Relaxed structures from a DFT study of the ligand transfer O* + BF3 → O-BF2* + F*, which hands F to a top Al atom (originally bonded to 3 O) on bare amorphous Al2O3

They can include metastable forms and reference structures, such as a clean host or a free molecule. Learned potentials proposed many of the starting structures, and made any amorphous part.

A slab (Al36BF3H6O57), relaxed in r2SCAN+rVV10 with the first 52 atoms held:
103
Lattice="10.3634 0 0 -0.0736 10.699 0 0 0 27.5" pbc="T T F"
H 0.559 4.656 6
H 9.607 0.713 6.199
H 5.632 10.403 6.731
O 0.467 5.129 6.829
O 9.748 10.666 6.761
H 9.216 6.821 7.071
O 5.081 10.394 7.52
H 5.85 3.325 7.611
H 1.074 0.032 7.696
O 8.667 6.339 7.703
O 9.895 2.857 7.856
O 7.309 9.059 7.923
O 7.394 1.112 8.008
O 5.21 2.731 8.013
O 2.407 3.369 8.13
Al 9.449 4.684 8.081
Al 1.776 5.05 8.104
O 2.843 6.349 8.106
Al 8.641 10.293 8.097
O 1.708 0.529 8.281
Al 1.059 2.227 8.485
Al 5.694 1.061 8.626
O 7.882 4.029 8.639
O 9.609 8.793 8.656
Al 8.473 2.212 8.85
Al 5.698 9.097 8.78
Al 8.071 7.672 8.858
O 3.776 9.044 9.201
Al 3.864 3.176 9.336
O 0.419 4.942 9.326
O 9.387 0.712 9.424
Al 3.141 7.388 9.432
O 4.031 1.361 9.509
O 6.329 7.542 9.528
Al 2.936 10.63 9.5
O 5.972 10.427 9.972
Al 6.879 4.149 10.114
O 0.801 2.328 10.245
O 5.134 4.168 10.174
Al 10.305 8.272 10.16
O 1.593 7.613 10.329
O 9.011 7.104 10.36
O 7.605 2.534 10.503
O 2.728 4.054 10.619
Al 0.226 0.58 10.739
O 4.096 6.629 10.674
Al 0.954 4.024 10.781
O 1.936 10.629 10.955
O 7.274 5.504 11.122
Al 5.875 6.843 11.183
O 9.971 9.604 11.252
Al 4.009 4.947 11.604
Al 5.886 10.118 11.675
Al 8.964 6.045 11.777
Al 8.098 1.834 11.998
O 10.147 4.614 12.007
Al 1.828 7.172 12.044
O 6.286 8.396 12.137
O 9.778 1.382 12.174
O 7.25 0.372 12.481
O 0.096 7.326 12.469
O 4.4 10.547 12.538
O 2.452 5.629 12.626
O 4.579 3.471 12.678
O 5.204 5.961 12.657
Al 2.524 10.367 12.69
O 2.539 8.524 12.897
Al 10.115 9.001 12.954
O 2.339 1.51 13.208
O 7.587 2.811 13.416
Al 0.594 1.385 13.516
O 8.543 5.847 13.511
O 0.768 10.333 13.536
Al 3.497 2.637 13.819
Al 5.915 3.246 13.827
Al 6.899 8.336 13.8
O 8.539 9.042 13.787
Al 9.911 4.646 13.888
Al 7.788 10.619 14.138
O -0.003 2.885 14.205
Al 4.841 0.04 14.319
Al 2.381 5.393 14.398
Al 5.087 6.068 14.376
O 5 1.801 14.503
O 6.265 9.843 14.588
Al 2.641 8.39 14.718
O 3.017 3.898 14.844
O 0.704 5.56 14.846
Al 8.731 2.633 14.885
O 6.065 4.645 14.891
O 3.507 6.737 14.898
O 6.474 7.063 14.858
O 3.387 9.938 14.91
Al 7.649 5.636 15.044
O 8.656 0.972 15.181
O 1.055 8.164 15.321
O 8.687 4.251 15.43
Al 0.262 6.832 16.021
O 8.778 6.795 16.136
B 8.173 7.183 17.291
F 0.676 6.402 17.566
F 7.069 6.541 17.656
F 8.614 8.176 18.022

A slab (Al36BF3H6O57), relaxed in r2SCAN+rVV10 with the first 52 atoms held:
103
Lattice="10.3634 0 0 -0.0736 10.699 0 0 0 27.5" pbc="T T F"
H 0.559 4.656 6
H 9.607 0.713 6.199
H 5.632 10.403 6.731
O 0.467 5.129 6.829
O 9.748 10.666 6.761
H 9.216 6.821 7.071
O 5.081 10.394 7.52
H 5.85 3.325 7.611
H 1.074 0.032 7.696
O 8.667 6.339 7.703
O 9.895 2.857 7.856
O 7.309 9.059 7.923
O 7.394 1.112 8.008
O 5.21 2.731 8.013
O 2.407 3.369 8.13
Al 9.449 4.684 8.081
Al 1.776 5.05 8.104
O 2.843 6.349 8.106
Al 8.641 10.293 8.097
O 1.708 0.529 8.281
Al 1.059 2.227 8.485
Al 5.694 1.061 8.626
O 7.882 4.029 8.639
O 9.609 8.793 8.656
Al 8.473 2.212 8.85
Al 5.698 9.097 8.78
Al 8.071 7.672 8.858
O 3.776 9.044 9.201
Al 3.864 3.176 9.336
O 0.419 4.942 9.326
O 9.387 0.712 9.424
Al 3.141 7.388 9.432
O 4.031 1.361 9.509
O 6.329 7.542 9.528
Al 2.936 10.63 9.5
O 5.972 10.427 9.972
Al 6.879 4.149 10.114
O 0.801 2.328 10.245
O 5.134 4.168 10.174
Al 10.305 8.272 10.16
O 1.593 7.613 10.329
O 9.011 7.104 10.36
O 7.605 2.534 10.503
O 2.728 4.054 10.619
Al 0.226 0.58 10.739
O 4.096 6.629 10.674
Al 0.954 4.024 10.781
O 1.936 10.629 10.955
O 7.274 5.504 11.122
Al 5.875 6.843 11.183
O 9.971 9.604 11.252
Al 4.009 4.947 11.604
Al 5.838 10.146 11.685
Al 8.911 6.043 11.77
O 10.128 4.645 11.883
Al 8.092 1.889 12.048
Al 1.817 7.168 12.066
O 9.768 1.377 12.184
O 6.234 8.424 12.159
O 7.222 0.411 12.444
O 0.056 7.294 12.492
O 2.444 5.609 12.615
O 5.214 5.929 12.625
O 4.351 10.536 12.603
O 4.552 3.451 12.733
Al 2.452 10.347 12.734
Al 10.061 8.982 12.906
O 2.476 8.483 13.019
O 2.217 1.445 13.348
O 8.533 5.598 13.515
O 7.586 2.733 13.607
O 0.73 10.23 13.579
Al 0.402 1.288 13.691
Al 10.056 4.674 13.653
O 8.504 9.05 13.714
Al 3.433 2.591 13.847
Al 6.852 8.422 13.838
Al 5.887 3.232 13.926
Al 7.862 10.67 14.051
O 10.331 3.019 14.164
Al 5.125 6.055 14.34
Al 4.823 0.03 14.391
Al 2.42 5.372 14.398
O 4.938 1.791 14.571
O 6.338 9.973 14.628
O 0.719 5.595 14.702
O 6.439 7.102 14.803
O 9.112 0.933 14.855
O 2.938 3.847 14.874
O 6.081 4.673 14.914
O 3.554 6.671 14.892
Al 2.664 8.312 14.871
O 3.465 9.829 15.047
Al 8.86 2.657 15.072
Al 7.693 5.772 15.123
O 8.47 4.225 15.835
O 1.274 7.919 15.814
Al 0.08 6.713 15.935
O 8.769 6.844 15.977
F 9.749 2.757 16.863
B 9.237 4.133 17.07
F 0.008 5.052 17.107
F 8.545 4.23 18.208

A slab (Al36BF3H6O57), relaxed in r2SCAN+rVV10 with the first 52 atoms held:
103
Lattice="10.3634 0 0 -0.0736 10.699 0 0 0 27.5" pbc="T T F"
H 0.559 4.656 6
H 9.607 0.713 6.199
H 5.632 10.403 6.731
O 0.467 5.129 6.829
O 9.748 10.666 6.761
H 9.216 6.821 7.071
O 5.081 10.394 7.52
H 5.85 3.325 7.611
H 1.074 0.032 7.696
O 8.667 6.339 7.703
O 9.895 2.857 7.856
O 7.309 9.059 7.923
O 7.394 1.112 8.008
O 5.21 2.731 8.013
O 2.407 3.369 8.13
Al 9.449 4.684 8.081
Al 1.776 5.05 8.104
O 2.843 6.349 8.106
Al 8.641 10.293 8.097
O 1.708 0.529 8.281
Al 1.059 2.227 8.485
Al 5.694 1.061 8.626
O 7.882 4.029 8.639
O 9.609 8.793 8.656
Al 8.473 2.212 8.85
Al 5.698 9.097 8.78
Al 8.071 7.672 8.858
O 3.776 9.044 9.201
Al 3.864 3.176 9.336
O 0.419 4.942 9.326
O 9.387 0.712 9.424
Al 3.141 7.388 9.432
O 4.031 1.361 9.509
O 6.329 7.542 9.528
Al 2.936 10.63 9.5
O 5.972 10.427 9.972
Al 6.879 4.149 10.114
O 0.801 2.328 10.245
O 5.134 4.168 10.174
Al 10.305 8.272 10.16
O 1.593 7.613 10.329
O 9.011 7.104 10.36
O 7.605 2.534 10.503
O 2.728 4.054 10.619
Al 0.226 0.58 10.739
O 4.096 6.629 10.674
Al 0.954 4.024 10.781
O 1.936 10.629 10.955
O 7.274 5.504 11.122
Al 5.875 6.843 11.183
O 9.971 9.604 11.252
Al 4.009 4.947 11.604
Al 5.888 10.118 11.675
Al 8.965 6.047 11.777
Al 8.098 1.833 11.997
O 10.146 4.613 12.006
Al 1.828 7.171 12.043
O 6.287 8.396 12.137
O 9.779 1.384 12.174
O 7.251 0.371 12.48
O 0.096 7.325 12.468
O 4.401 10.546 12.538
O 2.452 5.628 12.626
O 4.579 3.471 12.677
O 5.203 5.962 12.658
Al 2.525 10.367 12.689
O 2.538 8.524 12.895
Al 10.118 9 12.956
O 2.34 1.511 13.207
O 7.587 2.811 13.415
Al 0.594 1.386 13.516
O 8.542 5.847 13.512
O 0.769 10.334 13.535
Al 3.498 2.637 13.819
Al 5.915 3.246 13.826
Al 6.9 8.335 13.801
O 8.541 9.04 13.789
Al 9.911 4.646 13.887
Al 7.79 10.618 14.138
O -0.002 2.886 14.203
Al 4.841 0.039 14.319
Al 2.38 5.393 14.398
Al 5.086 6.068 14.377
O 5 1.801 14.503
O 6.266 9.843 14.588
Al 2.639 8.391 14.715
O 3.018 3.899 14.844
O 0.704 5.56 14.844
Al 8.732 2.634 14.883
O 6.065 4.645 14.89
O 3.505 6.738 14.898
O 6.473 7.063 14.859
O 3.386 9.937 14.908
Al 7.647 5.635 15.043
O 8.66 0.973 15.177
O 1.049 8.165 15.311
O 8.686 4.251 15.43
Al 0.261 6.833 16.017
O 8.779 6.791 16.14
B 8.181 7.163 17.302
F 0.688 6.405 17.56
F 7.07 6.529 17.659
F 8.633 8.141 18.049

A slab (Al36BF3H6O57), relaxed in r2SCAN+rVV10 with the first 52 atoms held:
103
Lattice="10.3634 0 0 -0.0736 10.699 0 0 0 27.5" pbc="T T F"
H 0.559 4.656 6
H 9.607 0.713 6.199
H 5.632 10.403 6.731
O 0.467 5.129 6.829
O 9.748 10.666 6.761
H 9.216 6.821 7.071
O 5.081 10.394 7.52
H 5.85 3.325 7.611
H 1.074 0.032 7.696
O 8.667 6.339 7.703
O 9.895 2.857 7.856
O 7.309 9.059 7.923
O 7.394 1.112 8.008
O 5.21 2.731 8.013
O 2.407 3.369 8.13
Al 9.449 4.684 8.081
Al 1.776 5.05 8.104
O 2.843 6.349 8.106
Al 8.641 10.293 8.097
O 1.708 0.529 8.281
Al 1.059 2.227 8.485
Al 5.694 1.061 8.626
O 7.882 4.029 8.639
O 9.609 8.793 8.656
Al 8.473 2.212 8.85
Al 5.698 9.097 8.78
Al 8.071 7.672 8.858
O 3.776 9.044 9.201
Al 3.864 3.176 9.336
O 0.419 4.942 9.326
O 9.387 0.712 9.424
Al 3.141 7.388 9.432
O 4.031 1.361 9.509
O 6.329 7.542 9.528
Al 2.936 10.63 9.5
O 5.972 10.427 9.972
Al 6.879 4.149 10.114
O 0.801 2.328 10.245
O 5.134 4.168 10.174
Al 10.305 8.272 10.16
O 1.593 7.613 10.329
O 9.011 7.104 10.36
O 7.605 2.534 10.503
O 2.728 4.054 10.619
Al 0.226 0.58 10.739
O 4.096 6.629 10.674
Al 0.954 4.024 10.781
O 1.936 10.629 10.955
O 7.274 5.504 11.122
Al 5.875 6.843 11.183
O 9.971 9.604 11.252
Al 4.009 4.947 11.604
Al 5.887 10.118 11.675
Al 8.965 6.047 11.777
Al 8.098 1.834 11.998
O 10.146 4.612 12.007
Al 1.828 7.171 12.043
O 6.286 8.396 12.137
O 9.778 1.384 12.174
O 7.25 0.372 12.481
O 0.095 7.324 12.468
O 4.4 10.546 12.539
O 2.452 5.628 12.626
O 4.58 3.472 12.678
O 5.203 5.961 12.658
Al 2.524 10.368 12.687
O 2.538 8.524 12.895
Al 10.118 9 12.957
O 2.34 1.512 13.206
O 7.588 2.811 13.416
Al 0.595 1.387 13.515
O 8.542 5.845 13.512
O 0.77 10.335 13.535
Al 3.498 2.637 13.818
Al 5.916 3.245 13.827
Al 6.9 8.335 13.801
O 8.54 9.041 13.788
Al 9.91 4.644 13.887
Al 7.788 10.618 14.138
O -0.004 2.884 14.206
Al 4.84 0.038 14.319
Al 2.38 5.393 14.398
Al 5.086 6.068 14.377
O 4.999 1.8 14.503
O 6.265 9.842 14.587
Al 2.639 8.391 14.714
O 3.018 3.899 14.844
O 0.703 5.558 14.844
Al 8.73 2.633 14.887
O 6.064 4.644 14.891
O 3.505 6.737 14.898
O 6.473 7.062 14.859
O 3.387 9.936 14.911
Al 7.647 5.635 15.044
O 8.652 0.972 15.184
O 1.048 8.165 15.306
O 8.685 4.25 15.433
Al 0.261 6.833 16.015
O 8.78 6.794 16.137
B 8.178 7.172 17.297
F 0.689 6.409 17.558
F 7.075 6.527 17.66
F 8.621 8.16 18.035

A slab (Al36BF3H6O57), relaxed in r2SCAN+rVV10 with the first 52 atoms held:
103
Lattice="10.3634 0 0 -0.0736 10.699 0 0 0 27.5" pbc="T T F"
H 0.559 4.656 6
H 9.607 0.713 6.199
H 5.632 10.403 6.731
O 0.467 5.129 6.829
O 9.748 10.666 6.761
H 9.216 6.821 7.071
O 5.081 10.394 7.52
H 5.85 3.325 7.611
H 1.074 0.032 7.696
O 8.667 6.339 7.703
O 9.895 2.857 7.856
O 7.309 9.059 7.923
O 7.394 1.112 8.008
O 5.21 2.731 8.013
O 2.407 3.369 8.13
Al 9.449 4.684 8.081
Al 1.776 5.05 8.104
O 2.843 6.349 8.106
Al 8.641 10.293 8.097
O 1.708 0.529 8.281
Al 1.059 2.227 8.485
Al 5.694 1.061 8.626
O 7.882 4.029 8.639
O 9.609 8.793 8.656
Al 8.473 2.212 8.85
Al 5.698 9.097 8.78
Al 8.071 7.672 8.858
O 3.776 9.044 9.201
Al 3.864 3.176 9.336
O 0.419 4.942 9.326
O 9.387 0.712 9.424
Al 3.141 7.388 9.432
O 4.031 1.361 9.509
O 6.329 7.542 9.528
Al 2.936 10.63 9.5
O 5.972 10.427 9.972
Al 6.879 4.149 10.114
O 0.801 2.328 10.245
O 5.134 4.168 10.174
Al 10.305 8.272 10.16
O 1.593 7.613 10.329
O 9.011 7.104 10.36
O 7.605 2.534 10.503
O 2.728 4.054 10.619
Al 0.226 0.58 10.739
O 4.096 6.629 10.674
Al 0.954 4.024 10.781
O 1.936 10.629 10.955
O 7.274 5.504 11.122
Al 5.875 6.843 11.183
O 9.971 9.604 11.252
Al 4.009 4.947 11.604
Al 5.888 10.117 11.675
Al 8.964 6.046 11.777
Al 8.098 1.834 11.998
O 10.146 4.611 12.007
Al 1.827 7.172 12.044
O 6.289 8.396 12.137
O 9.779 1.383 12.174
O 7.25 0.372 12.482
O 0.095 7.327 12.47
O 4.4 10.545 12.538
O 2.452 5.629 12.625
O 4.58 3.471 12.677
O 5.204 5.961 12.657
Al 2.525 10.365 12.688
O 2.537 8.524 12.898
Al 10.114 9.003 12.954
O 2.342 1.511 13.204
O 7.589 2.813 13.415
Al 0.598 1.387 13.513
O 8.541 5.846 13.512
O 0.768 10.334 13.537
Al 3.499 2.636 13.817
Al 5.917 3.245 13.825
Al 6.901 8.335 13.801
O 8.54 9.045 13.79
Al 9.909 4.643 13.888
Al 7.783 10.62 14.143
O -0.007 2.879 14.21
Al 4.84 0.038 14.319
Al 2.381 5.392 14.397
Al 5.088 6.067 14.376
O 5.001 1.799 14.501
O 6.262 9.839 14.587
Al 2.643 8.389 14.719
O 3.016 3.896 14.842
O 0.704 5.558 14.841
Al 8.726 2.633 14.89
O 6.065 4.643 14.889
O 3.508 6.735 14.897
O 6.475 7.062 14.859
O 3.386 9.937 14.911
Al 7.647 5.636 15.044
O 8.629 0.976 15.198
O 1.059 8.16 15.327
O 8.686 4.252 15.432
Al 0.266 6.826 16.022
O 8.785 6.793 16.14
B 8.181 7.104 17.317
F 0.687 6.379 17.561
F 7.082 6.425 17.635
F 8.605 8.054 18.111
